Relaxed structures: Ima2 Sr2In2O5(100) on P-4m2 InGaP2(100) [zincblende (110)]

2 cells of Sr2In2O5(100) on 3 of InGaP2(100), with [001] along [001]; the film is strained by −1.4% and −1.9% in the plane and +1.8% along its normal. The learned potential PET-MAD placed the film on the substrate, for up to three pairs of terminations. DFT then relaxed up to 6 Å on each side of the interface, with the rest of the substrate held and the rest of the film rigid, and the same atoms of each slab alone.

The interface (18 Ga, 42 In, 60 O, 36 P and 24 Sr atoms), relaxed in r2SCAN+rVV10:
180
Lattice="0 5.7092 0 -11.954 0 0 0 0 61.44" pbc="T T F"
P -7.974 1.449 6.794
P -3.989 1.449 6.794
P -0.005 1.449 6.794
Ga -9.965 2.497 7.489
Ga -5.981 2.497 7.489
Ga -1.996 2.497 7.489
In -11.952 0.016 8.931
In -7.968 0.016 8.931
In -3.983 0.016 8.931
P -9.962 4.179 9.106
P -5.977 4.179 9.106
P -1.992 4.179 9.106
P -11.952 1.523 11.015
P -7.968 1.523 11.015
P -3.983 1.523 11.015
Ga -9.959 2.837 11.08
Ga -5.975 2.837 11.08
Ga -1.99 2.837 11.08
In -7.969 0 13.038
In -3.985 0 13.038
In 0 0 13.038
P -9.962 4.161 13.038
P -5.977 4.161 13.038
P -1.992 4.161 13.038
P -7.969 1.548 15.03
P -3.985 1.548 15.03
P 0 1.548 15.03
Ga -9.962 2.855 15.03
Ga -5.977 2.855 15.03
Ga -1.992 2.855 15.03
In -7.969 0 17.023
In -3.985 0 17.023
In 0 0 17.023
P -9.962 4.161 17.023
P -5.977 4.161 17.023
P -1.992 4.161 17.023
P -7.969 1.548 19.015
P -3.985 1.548 19.015
P 0 1.548 19.015
Ga -9.962 2.855 19.015
Ga -5.977 2.855 19.015
Ga -1.992 2.855 19.015
In -7.969 0 21.008
In -3.985 0 21.008
In 0 0 21.008
P -9.962 4.161 21.008
P -5.977 4.161 21.008
P -1.992 4.161 21.008
P -7.969 1.548 23
P -3.985 1.548 23
P 0 1.548 23
Ga -9.962 2.855 23
Ga -5.977 2.855 23
Ga -1.992 2.855 23
P -2.044 4.18 24.938
In -7.936 0.004 25.008
P -5.951 4.146 24.976
P -9.952 4.194 24.97
In -0.025 5.686 24.963
In -4.007 0.071 25.101
P -0.035 1.642 26.878
Ga -9.956 2.869 26.929
Ga -2.132 2.855 26.882
P -7.972 1.578 26.993
Ga -5.875 2.832 26.959
P -3.973 1.423 27.27
In -11.8 5.626 28.661
P -2.015 4.273 28.787
P -5.985 4.359 28.784
In -8.185 5.63 28.911
P -10.039 3.893 29.066
In -3.98 5.705 29.849
In -0.548 2.756 30.109
In -6.726 2.615 30.352
O -11.654 0.944 30.487
O -8.068 1.037 30.641
O -5.028 1.526 30.799
O -3.311 5.328 31.851
O -1.086 2.997 32.045
Sr -9.673 2.319 32.132
O -7.368 3.424 32.137
Sr -6.466 5.693 32.348
Sr -3.581 2.772 32.384
Sr -0.849 5.533 32.41
O -10.858 3.961 33.689
O -11.181 1.124 33.924
O -8.21 1.257 33.99
O -5.182 1.358 33.98
O -5.098 4.157 33.952
In -6.724 2.819 34.144
In -0.617 2.758 34.148
In -3.634 5.61 34.132
O -2.235 1.419 34.305
In -9.593 5.459 34.327
O -2.006 4.294 34.51
O -8.067 4.184 34.906
Sr -6.454 0.003 35.933
Sr -0.595 0.025 35.943
Sr -9.764 2.698 35.875
Sr -3.815 2.833 35.866
O -6.215 2.55 36.39
O -0.238 2.55 36.39
O -10.098 5.396 36.392
O -4.121 5.396 36.392
In -9.302 0.136 38.202
In -3.325 0.136 38.202
O -8.978 2.227 38.202
O -3.001 2.227 38.202
In -7.013 2.985 38.201
In -1.036 2.985 38.201
O -7.337 5.076 38.201
O -1.36 5.076 38.201
O -6.211 2.545 40.01
O -0.234 2.545 40.01
O -10.099 5.394 40.009
O -4.122 5.394 40.009
Sr -9.781 2.824 40.506
Sr -3.804 2.824 40.506
Sr -6.53 5.663 40.502
Sr -0.553 5.663 40.502
O -8.175 1.342 41.97
O -2.198 1.342 41.97
O -8.117 4.202 41.973
O -2.14 4.202 41.973
In -6.655 2.75 42.235
In -0.678 2.75 42.235
In -9.643 5.606 42.234
In -3.666 5.606 42.234
O -11.108 1.345 42.498
O -5.131 1.345 42.498
O -11.159 4.194 42.498
O -5.183 4.194 42.498
Sr -9.517 2.808 43.968
Sr -3.54 2.808 43.968
Sr -6.79 5.673 43.966
Sr -0.813 5.673 43.966
O -7.11 2.541 44.461
O -1.133 2.541 44.461
O -9.203 5.405 44.459
O -3.226 5.405 44.459
In -10.001 0.13 46.27
In -4.024 0.13 46.27
O -10.325 2.222 46.27
O -4.348 2.222 46.27
In -6.313 2.991 46.27
In -0.336 2.991 46.27
O -5.989 5.082 46.27
O -0.012 5.082 46.27
O -7.111 2.539 48.078
O -1.134 2.539 48.078
O -9.2 5.4 48.078
O -3.223 5.4 48.078
Sr -9.518 2.808 48.571
Sr -3.541 2.808 48.571
Sr -6.793 5.679 48.575
Sr -0.816 5.679 48.575
O -11.168 4.207 49.933
O -5.191 4.207 49.933
O -11.118 1.327 50.024
O -5.141 1.327 50.024
In -6.622 2.755 50.225
In -0.645 2.755 50.225
In -9.617 5.604 50.381
In -3.641 5.604 50.381
O -8.063 4.193 50.545
O -2.086 4.193 50.545
O -8.11 1.347 50.572
O -2.133 1.347 50.572
Sr -6.421 5.631 51.939
Sr -0.444 5.631 51.939
Sr -9.687 2.877 52.245
Sr -3.71 2.877 52.245
O -10.082 5.371 52.413
O -4.105 5.371 52.413
O -6.147 2.631 52.586
O -0.17 2.631 52.586
In -7.033 2.745 54.351
In -1.056 2.745 54.351
O -8.918 2.724 54.646
O -2.941 2.724 54.646

The strained slab of Ima2 Sr2In2O5(100) alone (24 In, 60 O and 24 Sr atoms), relaxed in r2SCAN+rVV10:
108
Lattice="0 5.7092 0 -11.954 0 0 0 0 38.4" pbc="T T F"
O -9.49 3.306 6.855
O -5.793 4.584 7.212
In -7.586 3.836 7.342
In -10.448 4.88 7.651
O -11.48 0.804 7.768
Sr -4.396 3.279 8.751
O -8.717 5.337 8.755
O -7.064 2.541 8.886
O -3.453 5.44 8.971
Sr -9.632 2.055 9.06
Sr -6.292 0.275 9.153
Sr -1.121 0.05 9.365
O -11.146 4.017 9.934
O -5.042 1.573 10.841
O -11.147 1.177 10.899
O -5.356 4.357 10.863
In -9.607 5.355 10.966
In -6.769 2.777 11.071
In -0.583 2.825 11.141
In -3.668 5.691 11.051
O -8.189 1.183 11.242
O -2.107 1.439 11.219
O -1.948 4.347 11.399
O -8.273 4.021 11.683
Sr -3.82 2.872 12.656
Sr -9.722 2.509 12.802
Sr -6.555 5.649 12.76
Sr -0.565 0.07 12.866
O -6.217 2.552 13.263
O -0.24 2.552 13.263
O -10.101 5.398 13.265
O -4.124 5.398 13.265
In -9.304 0.138 15.074
In -3.327 0.138 15.074
O -8.981 2.229 15.074
O -3.004 2.229 15.074
In -7.016 2.987 15.073
In -1.039 2.987 15.073
O -7.34 5.078 15.074
O -1.363 5.078 15.074
O -6.214 2.547 16.882
O -0.237 2.547 16.882
O -10.102 5.396 16.882
O -4.125 5.396 16.882
Sr -9.784 2.826 17.378
Sr -3.807 2.826 17.378
Sr -6.533 5.664 17.375
Sr -0.556 5.664 17.375
O -8.178 1.344 18.843
O -2.201 1.344 18.843
O -8.12 4.204 18.846
O -2.143 4.204 18.846
In -6.658 2.752 19.108
In -0.681 2.752 19.108
In -9.646 5.608 19.107
In -3.669 5.608 19.107
O -11.111 1.347 19.371
O -5.134 1.347 19.371
O -11.162 4.195 19.37
O -5.185 4.195 19.37
Sr -9.52 2.809 20.841
Sr -3.543 2.809 20.841
Sr -6.793 5.675 20.838
Sr -0.816 5.675 20.838
O -7.113 2.543 21.334
O -1.136 2.543 21.334
O -9.206 5.407 21.331
O -3.229 5.407 21.331
In -10.004 0.132 23.142
In -4.027 0.132 23.142
O -10.328 2.223 23.142
O -4.351 2.223 23.142
In -6.316 2.993 23.143
In -0.339 2.993 23.143
O -5.992 5.083 23.143
O -0.015 5.083 23.143
O -7.114 2.541 24.951
O -1.137 2.541 24.951
O -9.203 5.402 24.951
O -3.226 5.402 24.951
Sr -9.521 2.81 25.443
Sr -3.544 2.81 25.443
Sr -6.795 5.681 25.447
Sr -0.818 5.681 25.447
O -11.171 4.209 26.805
O -5.194 4.209 26.805
O -11.121 1.329 26.897
O -5.144 1.329 26.897
In -6.625 2.757 27.098
In -0.648 2.757 27.098
In -9.62 5.606 27.254
In -3.643 5.606 27.254
O -8.113 1.348 27.444
O -2.136 1.348 27.444
O -8.066 4.195 27.417
O -2.089 4.195 27.417
Sr -6.424 5.633 28.811
Sr -0.447 5.633 28.811
Sr -9.69 2.879 29.117
Sr -3.713 2.879 29.117
O -10.085 5.373 29.285
O -4.108 5.373 29.285
O -6.15 2.633 29.459
O -0.173 2.633 29.459
In -7.036 2.746 31.223
In -1.059 2.746 31.223
O -8.921 2.725 31.519
O -2.944 2.725 31.519

The interface (18 Ga, 42 In, 60 O, 36 P and 24 Sr atoms), relaxed in r2SCAN+rVV10:
180
Lattice="0 5.7092 0 -11.954 0 0 0 0 61.44" pbc="T T F"
P -9.967 3.951 6.864
P -5.983 3.951 6.864
P -1.998 3.951 6.864
In -7.976 5.305 7.431
In -3.991 5.305 7.431
In -0.006 5.305 7.431
P -7.969 1.534 9.004
P -3.984 1.534 9.004
P 0.001 1.534 9.004
Ga -9.96 2.845 8.975
Ga -5.975 2.845 8.975
Ga -1.99 2.845 8.975
P -9.962 4.134 11.004
P -5.978 4.134 11.004
P -1.993 4.134 11.004
In -7.968 5.697 11.036
In -3.984 5.697 11.036
In 0.001 5.697 11.036
P -7.969 1.548 13.005
P -3.985 1.548 13.005
P 0 1.548 13.005
Ga -9.962 2.855 13.005
Ga -5.977 2.855 13.005
Ga -1.992 2.855 13.005
In -7.969 0 14.997
In -3.985 0 14.997
In 0 0 14.997
P -9.962 4.161 14.997
P -5.977 4.161 14.997
P -1.992 4.161 14.997
P -7.969 1.548 16.99
P -3.985 1.548 16.99
P 0 1.548 16.99
Ga -9.962 2.855 16.99
Ga -5.977 2.855 16.99
Ga -1.992 2.855 16.99
In -7.969 0 18.982
In -3.985 0 18.982
In 0 0 18.982
P -9.962 4.161 18.982
P -5.977 4.161 18.982
P -1.992 4.161 18.982
P -7.969 1.548 20.974
P -3.985 1.548 20.974
P 0 1.548 20.974
Ga -9.962 2.855 20.974
Ga -5.977 2.855 20.974
Ga -1.992 2.855 20.974
In -7.969 0 22.967
In -3.985 0 22.967
In 0 0 22.967
P -9.962 4.161 22.967
P -5.977 4.161 22.967
P -1.992 4.161 22.967
P -3.99 1.583 24.944
Ga -9.981 2.785 24.882
P -7.944 1.55 24.964
Ga -5.975 2.93 25
Ga -1.983 2.855 24.959
P -0.02 1.496 25.053
P -9.937 4.126 26.783
P -2.043 4.21 26.935
In -7.841 5.612 26.884
In -4.159 5.703 26.875
P -5.955 3.984 27.099
In -11.921 5.656 27.118
Ga -9.987 2.817 28.719
Ga -1.948 2.827 28.832
P -4.127 1.632 29.022
P -8.223 1.239 29.058
P -11.936 1.574 29.173
In -8.983 4.737 30.09
Ga -6.421 2.308 30.156
In -3.375 5.315 30.204
O -1.923 3.892 30.382
O -6.98 4.033 30.371
O -11.881 1.179 30.713
O -6.028 1.798 31.905
O -4.068 4.793 32.018
O -9.705 5.185 31.989
Sr -0.299 4.878 32.128
Sr -9.442 1.939 32.276
Sr -3.578 2.337 32.301
Sr -6.433 5.025 32.427
O -1.928 0.687 33.477
O -7.981 3.466 33.847
O -1.949 3.549 33.902
O -7.974 0.68 33.991
O -10.964 3.386 33.956
In -6.429 2.107 34.101
In -9.465 4.9 34.091
In -3.465 5.034 34.084
In -0.538 2.033 34.217
O -11.001 0.592 34.384
O -5.019 3.615 34.386
O -4.859 0.786 34.496
Sr -9.289 2.096 35.786
Sr -0.634 4.94 35.804
Sr -6.603 5.041 35.84
Sr -3.432 2.264 35.879
O -6.935 1.891 36.318
O -0.958 1.891 36.318
O -9.028 4.755 36.315
O -3.051 4.755 36.315
O -10.15 1.571 38.126
O -4.173 1.571 38.126
In -6.138 2.341 38.127
In -0.161 2.341 38.127
O -11.791 4.432 38.127
O -5.814 4.432 38.127
In -9.826 5.189 38.126
In -3.849 5.189 38.126
O -6.936 1.889 39.935
O -0.959 1.889 39.935
O -9.025 4.75 39.935
O -3.048 4.75 39.935
Sr -9.343 2.158 40.427
Sr -3.366 2.158 40.427
Sr -6.617 5.029 40.431
Sr -0.64 5.029 40.431
O -10.93 0.698 41.899
O -4.953 0.698 41.899
O -10.988 3.547 41.896
O -5.011 3.547 41.896
In -6.48 2.101 42.16
In -0.503 2.101 42.16
In -9.469 4.955 42.16
In -3.492 4.955 42.16
O -7.996 0.689 42.423
O -2.019 0.689 42.423
O -7.945 3.549 42.424
O -1.968 3.549 42.424
Sr -9.604 2.169 43.891
Sr -3.627 2.169 43.891
Sr -6.354 5.012 43.894
Sr -0.377 5.012 43.894
O -6.039 1.9 44.384
O -0.062 1.9 44.384
O -9.923 4.746 44.386
O -3.946 4.746 44.386
O -8.803 1.577 46.195
O -2.826 1.577 46.195
In -6.838 2.335 46.195
In -0.861 2.335 46.195
O -7.162 4.426 46.195
O -1.185 4.426 46.195
In -9.126 5.195 46.196
In -3.149 5.195 46.196
O -6.036 1.895 48.003
O -0.059 1.895 48.003
O -9.924 4.744 48.003
O -3.947 4.744 48.003
Sr -9.606 2.174 48.5
Sr -3.629 2.174 48.5
Sr -6.355 5.013 48.496
Sr -0.378 5.013 48.496
O -8.004 0.702 49.858
O -2.027 0.702 49.858
O -7.955 3.531 49.95
O -1.978 3.531 49.95
In -9.436 4.96 50.151
In -3.459 4.96 50.151
In -6.454 2.099 50.306
In -0.477 2.099 50.306
O -10.876 0.688 50.47
O -4.899 0.688 50.47
O -10.923 3.551 50.497
O -4.946 3.551 50.497
Sr -9.235 2.126 51.864
Sr -3.258 2.126 51.864
Sr -6.523 5.081 52.17
Sr -0.546 5.081 52.17
O -6.918 1.866 52.338
O -0.941 1.866 52.338
O -8.96 4.836 52.511
O -2.983 4.836 52.511
In -9.847 4.949 54.276
In -3.87 4.949 54.276
O -11.731 4.928 54.571
O -5.754 4.928 54.571
